Relaxed structures from a DFT study of Mn substituting for Al at the metastable form of the Σ5 (310)[001] symmetric tilt grain boundary in θ-CuAl2

They can include metastable forms and reference structures, such as a clean host or a free molecule. Learned potentials proposed many of the starting structures, and made any amorphous part.

A periodic cell (Al111Cu56Mn, net moment 3.8 μB), relaxed in r2SCAN with the first 24 atoms held:
168
Lattice="9.5995 0 0 -2.3999 9.4891 0 0 0 26.8257" pbc="T T T"
Al 3.6 2.923 0.104
Al 8.4 2.923 0.104
Al -1.199 8.609 0.603
Al 3.6 8.609 0.603
Al 1.2 2.203 1.254
Al 6 2.203 1.254
Cu 0.021 4.552 1.333
Cu 2.38 4.552 1.333
Cu 4.82 4.552 1.333
Cu 7.179 4.552 1.333
Al 3.6 0.436 1.421
Al 8.4 0.436 1.421
Al 1.2 6.786 1.358
Al 6 6.786 1.358
Al 1.2 6.831 25.486
Al 6 6.831 25.486
Al 1.2 3.562 25.773
Al 6 3.562 25.773
Cu 0.025 1.041 26.032
Cu 2.376 1.041 26.032
Cu 4.824 1.041 26.032
Cu 7.175 1.041 26.032
Al -1.199 5.928 26.422
Al 3.6 5.928 26.422
Al 3.59 2.864 2.872
Al 8.388 2.862 2.872
Al -1.202 6.1 2.885
Al 3.598 6.1 2.885
Cu -0.004 8.321 2.97
Cu 2.396 8.316 2.975
Cu 4.795 8.32 2.973
Cu 7.195 8.314 2.975
Al 1.186 0.977 3.526
Al 5.988 0.979 3.526
Al 1.191 4.275 3.55
Al 5.991 4.275 3.551
Al 1.186 6.731 4.63
Al 5.985 6.728 4.637
Al 3.588 0.335 4.71
Al 8.387 0.332 4.712
Cu -0.022 2.606 5.053
Cu 2.385 2.603 5.053
Cu 4.78 2.608 5.055
Cu 7.183 2.602 5.057
Al -1.225 4.854 5.297
Al 3.586 4.856 5.296
Al -1.215 8.036 5.274
Al 3.588 8.04 5.279
Al 1.172 0.943 6.541
Al 5.971 0.946 6.549
Al 1.176 4.197 6.643
Al 5.976 4.184 6.669
Cu -0.027 6.423 6.889
Cu 2.375 6.429 6.887
Cu 4.774 6.419 6.906
Cu 7.172 6.422 6.901
Al 1.171 8.656 7.134
Al 5.967 8.654 7.133
Al 3.572 2.375 7.272
Al 8.373 2.373 7.272
Al 3.572 4.789 8.481
Al 8.359 4.788 8.481
Al -1.233 8.004 8.47
Al 3.567 8.009 8.474
Cu -0.04 0.717 8.76
Cu 2.371 0.723 8.759
Cu 4.761 0.73 8.773
Cu 7.171 0.729 8.771
Al 1.166 2.974 9.024
Al 5.965 2.98 9.069
Al 1.17 6.154 9.132
Al 5.968 6.136 9.162
Al 3.564 2.246 10.42
Al 8.362 2.241 10.42
Al 1.174 8.575 10.351
Al 5.958 8.568 10.354
Cu -0.048 4.506 10.703
Cu 2.371 4.513 10.706
Cu 4.752 4.49 10.779
Cu 7.17 4.484 10.781
Al -1.212 6.807 10.831
Al 3.542 6.821 10.838
Al 1.165 0.358 10.924
Al 5.965 0.398 10.943
Al 1.159 2.719 11.987
Al 5.953 2.711 12.132
Al 5.959 6.007 12.325
Al 1.16 5.823 12.429
Cu -0.007 8.454 12.607
Cu 2.34 8.5 12.632
Cu 4.788 8.498 12.633
Cu 7.141 8.469 12.619
Al 3.502 3.543 13.045
Al 8.41 3.544 13.048
Al -1.24 6.583 13.514
Al 3.563 6.596 13.513
Al 3.554 0.901 14.073
Al 8.382 0.897 14.083
Mn 1.168 2.579 14.618
Cu 4.779 4.948 14.737
Cu 7.142 4.949 14.747
Cu -0.012 4.958 14.737
Cu 2.339 4.963 14.734
Al 1.156 7.317 14.659
Al 5.964 7.297 14.668
Al 5.967 2.717 14.835
Al -1.233 9.072 14.835
Al 3.567 9.076 14.846
Al 3.506 3.361 16.251
Al 8.428 3.358 16.253
Al -1.227 6.635 16.288
Al 3.571 6.64 16.283
Cu -0.025 1.132 16.448
Cu 2.37 1.127 16.445
Cu 4.77 1.169 16.42
Cu 7.172 1.164 16.419
Al 1.168 5.207 16.945
Al 5.964 5.21 16.958
Al 1.177 8.493 16.96
Al 5.971 8.495 16.961
Al 1.179 2.749 18.033
Al 5.981 2.765 18.053
Al 3.572 9.145 18.149
Al -1.226 9.126 18.165
Cu -0.023 6.864 18.478
Cu 2.38 6.869 18.471
Cu 4.773 6.877 18.476
Cu 7.18 6.861 18.476
Al 3.582 1.446 18.711
Al 8.376 1.448 18.71
Al 3.581 4.614 18.672
Al 8.385 4.61 18.679
Al 1.189 8.535 19.969
Al 5.991 8.536 19.97
Al 1.184 5.296 20.076
Al 5.982 5.299 20.076
Cu -0.007 3.069 20.309
Cu 2.39 3.077 20.31
Cu 4.79 3.075 20.312
Cu 7.192 3.079 20.319
Al 1.199 0.841 20.561
Al 5.995 0.845 20.555
Al -1.211 7.125 20.694
Al 3.588 7.125 20.693
Al 3.596 1.494 21.886
Al 8.395 1.494 21.89
Al 3.601 4.714 21.903
Al 8.402 4.711 21.903
Cu -0.008 8.772 22.189
Cu 2.404 8.778 22.188
Cu 4.791 8.777 22.186
Cu 7.203 8.777 22.193
Al 1.2 6.529 22.463
Al 5.998 6.531 22.466
Al 1.198 3.373 22.566
Al 5.996 3.374 22.569
Al 1.2 0.944 23.761
Al 5.999 0.945 23.76
Al -1.197 7.287 23.876
Al 3.601 7.287 23.871
Al 3.603 2.705 24.241
Al 8.403 2.706 24.244
Cu -0.005 5.023 24.17
Cu 2.41 5.021 24.168
Cu 4.795 5.024 24.171
Cu 7.209 5.022 24.169
Al 1.199 9.149 24.345
Al 5.997 9.15 24.346

A periodic cell (Al111Cu56Mn, net moment 3.7 μB), relaxed in r2SCAN with the first 24 atoms held:
168
Lattice="9.5995 0 0 -2.3999 9.4891 0 0 0 26.8257" pbc="T T T"
Al 3.6 2.923 0.104
Al 8.4 2.923 0.104
Al -1.199 8.609 0.603
Al 3.6 8.609 0.603
Al 1.2 2.203 1.254
Al 6 2.203 1.254
Cu 0.021 4.552 1.333
Cu 2.38 4.552 1.333
Cu 4.82 4.552 1.333
Cu 7.179 4.552 1.333
Al 3.6 0.436 1.421
Al 8.4 0.436 1.421
Al 1.2 6.786 1.358
Al 6 6.786 1.358
Al 1.2 6.831 25.486
Al 6 6.831 25.486
Al 1.2 3.562 25.773
Al 6 3.562 25.773
Cu 0.025 1.041 26.032
Cu 2.376 1.041 26.032
Cu 4.824 1.041 26.032
Cu 7.175 1.041 26.032
Al -1.199 5.928 26.422
Al 3.6 5.928 26.422
Al 3.59 2.86 2.874
Al 8.39 2.861 2.874
Al -1.201 6.093 2.891
Al 3.597 6.094 2.89
Cu -0.004 8.314 2.973
Cu 2.396 8.309 2.977
Cu 4.796 8.314 2.973
Cu 7.196 8.309 2.976
Al 1.188 0.97 3.524
Al 5.989 0.97 3.524
Al 1.192 4.263 3.552
Al 5.992 4.266 3.553
Al 1.186 6.717 4.637
Al 5.986 6.719 4.638
Al 3.589 0.322 4.715
Al 8.389 0.321 4.716
Cu -0.019 2.591 5.056
Cu 2.385 2.587 5.057
Cu 4.781 2.592 5.056
Cu 7.185 2.587 5.057
Al -1.218 4.838 5.299
Al 3.582 4.838 5.299
Al -1.212 8.02 5.28
Al 3.588 8.023 5.281
Al 1.173 0.925 6.548
Al 5.972 0.928 6.551
Al 1.178 4.168 6.661
Al 5.977 4.168 6.662
Cu -0.024 6.398 6.903
Cu 2.374 6.402 6.901
Cu 4.775 6.398 6.904
Cu 7.174 6.402 6.9
Al 1.171 8.634 7.136
Al 5.97 8.632 7.136
Al 3.575 2.345 7.275
Al 8.374 2.345 7.276
Al 3.567 4.759 8.486
Al 8.365 4.76 8.486
Al -1.232 7.978 8.477
Al 3.568 7.978 8.481
Cu -0.039 0.693 8.775
Cu 2.373 0.696 8.772
Cu 4.762 0.695 8.777
Cu 7.173 0.696 8.776
Al 1.164 2.942 9.048
Al 5.967 2.945 9.049
Al 1.169 6.106 9.155
Al 5.97 6.107 9.156
Al 3.567 2.198 10.442
Al 8.357 2.194 10.45
Al 1.172 8.534 10.357
Al 5.965 8.53 10.361
Cu -0.047 4.456 10.748
Cu 2.367 4.452 10.747
Cu 4.754 4.459 10.745
Cu 7.167 4.455 10.746
Al -1.227 6.775 10.837
Al 3.562 6.776 10.841
Al 1.166 0.323 10.935
Al 5.968 0.343 10.948
Al 1.149 2.646 12.062
Al 5.95 2.672 12.092
Al 5.964 5.933 12.34
Al 1.169 5.897 12.369
Cu -0.005 8.437 12.627
Cu 2.346 8.444 12.633
Cu 4.797 8.438 12.637
Cu 7.144 8.434 12.642
Al 3.532 3.541 12.99
Al 8.369 3.534 12.994
Al -1.228 6.553 13.521
Al 3.564 6.559 13.526
Al 3.58 0.859 14.033
Al 8.378 0.851 14.034
Cu -0.009 4.91 14.729
Cu 2.345 4.916 14.734
Cu 4.786 4.889 14.685
Cu 7.151 4.894 14.695
Al 5.968 7.202 14.703
Al 1.165 7.259 14.677
Al 1.174 2.683 14.766
Al 5.978 2.683 14.803
Al -1.228 9.019 14.863
Al 3.577 9.011 14.859
Al 3.605 3.403 16.309
Al 8.345 3.396 16.303
Al -1.265 6.562 16.304
Al 3.62 6.556 16.304
Cu 7.184 1.135 16.393
Cu -0.024 1.173 16.398
Cu 2.38 1.183 16.392
Cu 4.776 1.15 16.392
Al 1.171 5.25 16.947
Al 1.171 8.506 16.932
Al 5.985 8.482 16.948
Mn 5.975 5.149 16.992
Al 1.183 2.789 18.034
Al 5.983 2.723 18.06
Al -1.218 9.168 18.134
Al 3.576 9.16 18.135
Cu -0.019 6.908 18.473
Cu 2.384 6.902 18.469
Cu 4.775 6.925 18.505
Cu 7.189 6.919 18.504
Al 3.579 1.458 18.698
Al 8.387 1.456 18.702
Al 3.611 4.664 18.689
Al 8.362 4.665 18.684
Al 1.192 8.563 19.965
Al 5.99 8.571 19.981
Al 1.187 5.325 20.059
Al 5.983 5.32 20.058
Cu -0.011 3.101 20.292
Cu 2.394 3.105 20.295
Cu 4.791 3.083 20.316
Cu 7.193 3.09 20.319
Al 1.198 0.865 20.549
Al 5.997 0.858 20.551
Al -1.208 7.146 20.699
Al 3.589 7.147 20.698
Al 3.591 1.511 21.885
Al 8.402 1.511 21.885
Al 3.604 4.726 21.9
Al 8.399 4.723 21.903
Cu -0.008 8.79 22.182
Cu 2.403 8.793 22.186
Cu 4.79 8.793 22.194
Cu 7.205 8.796 22.194
Al 1.198 6.54 22.459
Al 5.997 6.542 22.457
Al 1.196 3.386 22.557
Al 5.998 3.382 22.568
Al 1.201 0.959 23.759
Al 5.999 0.955 23.764
Al -1.198 7.3 23.875
Al 3.602 7.298 23.875
Al 3.602 2.711 24.242
Al 8.403 2.712 24.243
Cu -0.004 5.029 24.169
Cu 2.408 5.027 24.165
Cu 4.795 5.03 24.165
Cu 7.209 5.029 24.163
Al 1.197 9.153 24.343
Al 5.999 9.155 24.348

A slab (Al111Cu56Mn, net moment 3.8 μB), relaxed in r2SCAN with the first 24 atoms held:
168
Lattice="9.5995 0 0 -2.3999 9.4891 0 0 0 39.15" pbc="T T F"
Al 1.202 6.825 18.48
Al 6.001 6.825 18.48
Al 1.202 3.579 18.765
Al 6.001 3.579 18.765
Cu 0.028 1.049 19.015
Cu 2.376 1.049 19.015
Cu 4.827 1.049 19.015
Cu 7.175 1.049 19.015
Al -1.198 5.928 19.406
Al 3.602 5.928 19.406
Al 3.602 2.924 19.927
Al 8.401 2.924 19.927
Al -1.198 8.62 20.423
Al 3.602 8.62 20.423
Al 1.202 2.212 21.069
Al 6.001 2.212 21.069
Al 3.602 0.432 21.234
Al 8.401 0.432 21.234
Cu 0.023 4.559 21.152
Cu 2.381 4.559 21.152
Cu 4.822 4.559 21.152
Cu 7.181 4.559 21.152
Al 1.202 6.794 21.172
Al 6.001 6.794 21.172
Al -1.212 6.897 6.514
Al 3.588 6.896 6.514
Al 1.187 7.232 7.512
Al 5.987 7.231 7.512
Cu -0.012 5.015 7.654
Cu 2.388 5.015 7.65
Cu 4.788 5.015 7.654
Cu 7.188 5.015 7.65
Al 1.188 2.913 8.123
Al 5.988 2.913 8.123
Al -1.201 8.997 8.102
Al 3.599 8.998 8.102
Al 3.588 3.433 9.23
Al 8.388 3.433 9.231
Al -1.211 6.538 9.286
Al 3.589 6.538 9.286
Cu -0.006 1.215 9.484
Cu 2.389 1.218 9.485
Cu 4.793 1.215 9.484
Cu 7.188 1.217 9.485
Al 1.191 8.522 9.842
Al 5.991 8.522 9.842
Al 1.192 5.283 9.907
Al 5.992 5.283 9.906
Al 1.189 2.847 11.063
Al 5.989 2.847 11.063
Al -1.211 9.163 11.143
Al 3.588 9.164 11.143
Cu -0.009 6.918 11.446
Cu 2.392 6.918 11.448
Cu 4.791 6.918 11.446
Cu 7.191 6.918 11.448
Al 3.594 4.65 11.647
Al 8.393 4.65 11.648
Al 3.593 1.509 11.715
Al 8.392 1.509 11.715
Al 1.193 8.574 12.938
Al 5.993 8.574 12.938
Al 1.189 5.341 13.036
Al 5.988 5.341 13.036
Cu -0.007 3.112 13.313
Cu 2.388 3.114 13.309
Cu 4.793 3.112 13.312
Cu 7.187 3.114 13.31
Al 1.193 0.872 13.553
Al 5.992 0.872 13.553
Al -1.203 7.141 13.666
Al 3.596 7.141 13.666
Al 3.588 1.519 14.885
Al 8.388 1.518 14.885
Al 3.594 4.733 14.897
Al 8.394 4.733 14.898
Cu -0.01 8.789 15.168
Cu 2.402 8.789 15.166
Cu 4.79 8.789 15.167
Cu 7.202 8.789 15.166
Al 1.199 6.547 15.448
Al 5.998 6.546 15.448
Al 1.198 3.381 15.56
Al 5.998 3.38 15.56
Al 1.2 0.956 16.745
Al 6 0.955 16.745
Al -1.203 7.304 16.874
Al 3.597 7.305 16.874
Cu -0.005 5.031 17.147
Cu 2.407 5.032 17.148
Cu 4.795 5.032 17.146
Cu 7.207 5.031 17.148
Al 3.605 2.716 17.243
Al 8.405 2.716 17.243
Al 1.2 9.153 17.33
Al 6 9.153 17.33
Al 3.604 2.856 22.686
Al 8.402 2.856 22.688
Al -1.195 6.098 22.708
Al 3.605 6.097 22.708
Cu 0.003 8.316 22.795
Cu 2.404 8.316 22.799
Cu 4.802 8.315 22.802
Cu 7.202 8.314 22.797
Al 1.2 0.98 23.331
Al 6.001 0.983 23.331
Al 1.199 4.268 23.367
Al 5.998 4.266 23.369
Al 3.602 0.331 24.539
Al 8.402 0.329 24.542
Al 1.209 6.724 24.457
Al 6.002 6.721 24.465
Cu 0 2.592 24.871
Cu 2.403 2.596 24.868
Cu 4.802 2.592 24.874
Cu 7.2 2.592 24.875
Al -1.202 4.847 25.114
Al 3.602 4.854 25.117
Al -1.197 8.04 25.097
Al 3.603 8.048 25.11
Al 1.207 0.939 26.381
Al 6.004 0.943 26.406
Al 1.202 4.179 26.478
Al 6.001 4.176 26.491
Cu 0.003 6.429 26.709
Cu 2.404 6.432 26.719
Cu 4.803 6.429 26.726
Cu 7.206 6.429 26.724
Al 1.21 8.66 26.975
Al 5.99 8.66 26.977
Al 3.602 2.333 27.088
Al 8.404 2.328 27.091
Al -1.194 4.767 28.247
Al 3.608 4.773 28.251
Al -1.183 7.954 28.386
Al 3.597 7.959 28.397
Cu 0.006 0.688 28.602
Cu 2.406 0.696 28.598
Cu 4.81 0.716 28.642
Cu 7.196 0.71 28.645
Al 1.203 2.936 28.854
Al 6.002 2.949 28.884
Al 1.207 6.122 28.964
Al 6.003 6.118 28.965
Al 1.216 8.551 30.136
Al 5.999 8.559 30.132
Al 3.58 2.265 30.199
Al 8.426 2.273 30.189
Cu 0.008 4.487 30.46
Cu 2.407 4.485 30.464
Cu 4.795 4.49 30.502
Cu 7.211 4.494 30.499
Al 1.22 0.301 30.849
Al -1.158 6.694 30.807
Al 3.562 6.71 30.826
Al 5.987 0.439 30.952
Al 5.997 6.128 31.945
Mn 1.205 2.669 31.988
Al 6.01 2.91 32.108
Al 1.213 5.912 32.156
Cu 4.818 8.286 32.346
Cu 0.031 8.161 32.372
Cu 2.377 8.229 32.363
Cu 7.202 8.232 32.361
Al 3.507 0.916 32.577
Al 8.487 0.957 32.573
Al 3.531 3.709 32.619
Al 8.483 3.726 32.611

A slab (Al111Cu56Mn, net moment 3.5 μB), relaxed in r2SCAN with the first 24 atoms held:
168
Lattice="9.5995 0 0 -2.3999 9.4891 0 0 0 39.15" pbc="T T F"
Al 1.202 6.825 18.48
Al 6.001 6.825 18.48
Al 1.202 3.579 18.765
Al 6.001 3.579 18.765
Cu 0.028 1.049 19.015
Cu 2.376 1.049 19.015
Cu 4.827 1.049 19.015
Cu 7.175 1.049 19.015
Al -1.198 5.928 19.406
Al 3.602 5.928 19.406
Al 3.602 2.924 19.927
Al 8.401 2.924 19.927
Al -1.198 8.62 20.423
Al 3.602 8.62 20.423
Al 1.202 2.212 21.069
Al 6.001 2.212 21.069
Al 3.602 0.432 21.234
Al 8.401 0.432 21.234
Cu 0.023 4.559 21.152
Cu 2.381 4.559 21.152
Cu 4.822 4.559 21.152
Cu 7.181 4.559 21.152
Al 1.202 6.794 21.172
Al 6.001 6.794 21.172
Al -1.211 6.895 6.513
Al 3.589 6.895 6.513
Al 1.188 7.23 7.512
Al 5.988 7.23 7.512
Cu 7.189 5.014 7.65
Cu -0.01 5.014 7.654
Cu 2.389 5.014 7.651
Cu 4.789 5.014 7.654
Al 1.189 2.911 8.122
Al 5.989 2.911 8.121
Al -1.199 8.996 8.102
Al 3.6 8.996 8.102
Al 3.589 3.432 9.23
Al 8.389 3.432 9.23
Al -1.21 6.537 9.285
Al 3.59 6.536 9.286
Cu -0.005 1.214 9.484
Cu 2.39 1.216 9.486
Cu 4.795 1.214 9.485
Cu 7.189 1.216 9.485
Al 1.192 8.521 9.842
Al 5.992 8.521 9.842
Al 1.193 5.282 9.907
Al 5.992 5.282 9.906
Al 1.191 2.846 11.063
Al 5.99 2.845 11.063
Al -1.21 9.163 11.144
Al 3.59 9.162 11.144
Cu -0.008 6.918 11.446
Cu 2.393 6.917 11.448
Cu 4.792 6.917 11.446
Cu 7.193 6.917 11.447
Al 3.595 4.65 11.647
Al 8.395 4.65 11.647
Al 3.594 1.508 11.716
Al 8.393 1.508 11.715
Al 1.194 8.573 12.939
Al 5.993 8.573 12.938
Al 1.189 5.341 13.037
Al 5.99 5.34 13.036
Cu -0.006 3.111 13.312
Cu 2.389 3.113 13.31
Cu 4.793 3.111 13.312
Cu 7.188 3.113 13.309
Al 1.194 0.871 13.553
Al 5.993 0.871 13.553
Al -1.202 7.14 13.665
Al 3.597 7.139 13.666
Al 3.589 1.518 14.885
Al 8.389 1.518 14.885
Al 3.595 4.732 14.898
Al 8.395 4.732 14.897
Cu -0.01 8.788 15.168
Cu 2.402 8.788 15.166
Cu 4.79 8.788 15.167
Cu 7.202 8.788 15.166
Al 1.199 6.546 15.449
Al 6 6.546 15.448
Al 1.198 3.38 15.56
Al 5.998 3.38 15.56
Al 1.2 0.955 16.745
Al 6 0.955 16.745
Al -1.203 7.305 16.875
Al 3.597 7.303 16.872
Cu -0.005 5.031 17.146
Cu 2.407 5.032 17.149
Cu 4.794 5.031 17.147
Cu 7.207 5.031 17.148
Al 3.606 2.716 17.242
Al 8.405 2.716 17.242
Al 1.201 9.153 17.33
Al 6 9.153 17.33
Al 3.604 2.858 22.694
Al 8.402 2.854 22.684
Al -1.195 6.1 22.704
Al 3.605 6.094 22.712
Cu 0.002 8.317 22.792
Cu 2.403 8.313 22.794
Cu 4.801 8.315 22.799
Cu 7.202 8.317 22.797
Al 1.202 0.984 23.334
Al 5.998 0.984 23.335
Al 1.203 4.268 23.368
Al 5.995 4.271 23.37
Al 3.602 0.331 24.529
Al 8.401 0.338 24.533
Al 1.205 6.724 24.463
Al 6.002 6.723 24.461
Cu 0 2.602 24.864
Cu 2.404 2.598 24.888
Cu 4.798 2.599 24.892
Cu 7.201 2.605 24.867
Al 3.599 4.849 25.127
Al -1.202 4.855 25.118
Al -1.199 8.038 25.094
Al 3.601 8.036 25.099
Al 1.195 0.938 26.369
Al 6.014 0.935 26.368
Al 1.189 4.171 26.498
Al 6.011 4.179 26.508
Cu 0.002 6.424 26.716
Cu 2.404 6.414 26.726
Cu 4.8 6.428 26.724
Cu 7.204 6.44 26.719
Al 1.198 8.646 26.943
Al 6 8.667 26.965
Al 3.6 2.344 27.125
Al 8.403 2.367 27.083
Al -1.193 4.791 28.268
Al 3.608 4.777 28.292
Al -1.194 7.972 28.372
Al 3.603 7.981 28.354
Cu 0.006 0.734 28.59
Cu 2.393 0.682 28.558
Cu 4.812 0.689 28.559
Cu 7.201 0.737 28.59
Al 1.245 2.96 28.906
Al 5.957 2.961 28.913
Al 1.2 6.188 28.977
Al 6.009 6.165 28.96
Al 8.402 2.326 30.135
Al 1.21 8.647 30.141
Al 6.004 8.623 30.113
Mn 3.6 2.272 30.187
Cu 0.002 4.554 30.511
Cu 2.41 4.585 30.507
Cu 4.8 4.582 30.513
Cu 7.207 4.554 30.511
Al 1.237 0.444 30.836
Al 5.974 0.467 30.837
Al -1.179 6.77 30.833
Al 3.591 6.805 30.803
Al 1.265 2.866 31.969
Al 5.947 2.882 31.986
Al 1.227 6.161 32.026
Al 5.989 6.196 31.979
Cu 7.199 8.337 32.327
Cu 4.81 8.359 32.326
Cu 0.023 8.325 32.374
Cu 2.394 8.346 32.375
Al 8.421 1.01 32.535
Al 3.598 1.051 32.561
Al 8.41 3.688 32.597
Al 3.598 3.876 32.65

A slab (Al111Cu56Mn, net moment 3.9 μB), relaxed in r2SCAN with the first 24 atoms held:
168
Lattice="9.5995 0 0 -2.3999 9.4891 0 0 0 39.15" pbc="T T F"
Al 1.202 6.825 18.48
Al 6.001 6.825 18.48
Al 1.202 3.579 18.765
Al 6.001 3.579 18.765
Cu 0.028 1.049 19.015
Cu 2.376 1.049 19.015
Cu 4.827 1.049 19.015
Cu 7.175 1.049 19.015
Al -1.198 5.928 19.406
Al 3.602 5.928 19.406
Al 3.602 2.924 19.927
Al 8.401 2.924 19.927
Al -1.198 8.62 20.423
Al 3.602 8.62 20.423
Al 1.202 2.212 21.069
Al 6.001 2.212 21.069
Al 3.602 0.432 21.234
Al 8.401 0.432 21.234
Cu 0.023 4.559 21.152
Cu 2.381 4.559 21.152
Cu 4.822 4.559 21.152
Cu 7.181 4.559 21.152
Al 1.202 6.794 21.172
Al 6.001 6.794 21.172
Al -1.292 6.894 6.531
Al 3.682 6.895 6.536
Al 1.194 7.222 7.395
Cu -0.005 5.024 7.644
Cu 2.4 5.023 7.645
Cu 4.805 5.002 7.663
Cu 7.187 5.002 7.657
Mn 5.995 7.342 7.726
Al 1.198 2.919 8.111
Al 5.991 2.897 8.117
Al -1.197 9.001 8.091
Al 3.593 9.003 8.095
Al 3.595 3.425 9.22
Al 8.395 3.435 9.215
Al -1.217 6.537 9.275
Al 3.615 6.539 9.278
Cu 0.001 1.223 9.477
Cu 2.392 1.209 9.473
Cu 4.797 1.201 9.481
Cu 7.191 1.219 9.487
Al 1.196 8.498 9.777
Al 1.199 5.285 9.891
Al 6 5.272 9.912
Al 5.996 8.588 9.992
Al 5.986 2.839 11.066
Al 1.201 2.85 11.058
Al -1.173 9.184 11.166
Al 3.563 9.175 11.169
Cu 0 6.927 11.428
Cu 2.397 6.923 11.431
Cu 4.792 6.913 11.464
Cu 7.205 6.917 11.463
Al 3.601 4.652 11.64
Al 8.4 4.657 11.64
Al 3.593 1.511 11.707
Al 8.401 1.516 11.714
Al 1.196 8.572 12.937
Al 5.997 8.576 12.947
Al 1.195 5.348 13.022
Al 5.996 5.338 13.039
Cu -0.001 3.116 13.303
Cu 2.394 3.123 13.309
Cu 4.795 3.116 13.313
Cu 7.193 3.112 13.303
Al 1.201 0.88 13.561
Al 5.994 0.879 13.564
Al -1.188 7.138 13.67
Al 3.59 7.143 13.67
Al 3.593 1.518 14.88
Al 8.394 1.524 14.889
Al 3.596 4.734 14.898
Al 8.396 4.731 14.898
Cu -0.007 8.79 15.171
Cu 2.404 8.79 15.171
Cu 4.793 8.79 15.168
Cu 7.205 8.789 15.166
Al 1.201 6.545 15.442
Al 6.002 6.546 15.45
Al 1.197 3.379 15.561
Al 6.002 3.381 15.56
Al 1.199 0.957 16.746
Al 6.003 0.959 16.745
Al -1.201 7.308 16.877
Al 3.597 7.306 16.873
Cu -0.004 5.033 17.146
Cu 2.407 5.033 17.147
Cu 4.794 5.032 17.147
Cu 7.207 5.034 17.15
Al 3.604 2.716 17.241
Al 8.404 2.72 17.243
Al 1.2 9.152 17.331
Al 6.002 9.154 17.331
Al 3.603 2.855 22.684
Al 8.402 2.855 22.685
Al -1.195 6.096 22.71
Al 3.604 6.096 22.709
Cu 0.003 8.315 22.8
Cu 2.403 8.313 22.799
Cu 4.803 8.314 22.799
Cu 7.203 8.313 22.799
Al 1.201 0.98 23.332
Al 6.001 0.98 23.332
Al 1.199 4.267 23.366
Al 5.999 4.267 23.366
Al 3.602 0.33 24.541
Al 8.401 0.33 24.541
Al 1.203 6.721 24.465
Al 6.003 6.722 24.465
Cu 0.001 2.594 24.87
Cu 2.402 2.596 24.87
Cu 4.801 2.594 24.87
Cu 7.202 2.597 24.87
Al -1.201 4.851 25.118
Al 3.598 4.851 25.117
Al -1.199 8.04 25.105
Al 3.6 8.04 25.104
Al 1.207 0.94 26.383
Al 6.007 0.941 26.383
Al 1.2 4.174 26.487
Al 6 4.173 26.488
Cu 0.001 6.424 26.723
Cu 2.402 6.425 26.726
Cu 4.8 6.424 26.722
Cu 7.202 6.425 26.726
Al 1.201 8.656 26.969
Al 6 8.656 26.969
Al 3.605 2.338 27.084
Al 8.405 2.338 27.084
Al -1.196 4.765 28.261
Al 3.604 4.765 28.261
Al -1.193 7.961 28.378
Al 3.607 7.961 28.379
Cu 0.009 0.705 28.607
Cu 2.403 0.706 28.608
Cu 4.809 0.705 28.607
Cu 7.203 0.706 28.608
Al 1.203 2.943 28.879
Al 6.003 2.944 28.879
Al 1.201 6.119 28.969
Al 6.001 6.12 28.969
Al 1.21 8.57 30.131
Al 6.01 8.57 30.132
Al 3.604 2.264 30.177
Al 8.404 2.264 30.177
Cu -0.001 4.49 30.513
Cu 2.409 4.491 30.512
Cu 4.799 4.49 30.513
Cu 7.209 4.491 30.512
Al -1.196 6.723 30.8
Al 3.603 6.723 30.801
Al 1.208 0.364 30.866
Al 6.007 0.363 30.867
Al 1.208 2.788 32.007
Al 6.009 2.789 32.007
Al 1.205 6.123 31.965
Al 6.005 6.123 31.965
Cu 0.017 8.258 32.358
Cu 2.397 8.256 32.359
Cu 4.817 8.258 32.358
Cu 7.196 8.256 32.359
Al 3.614 0.938 32.564
Al 8.413 0.939 32.564
Al 3.608 3.658 32.628
Al 8.407 3.659 32.629
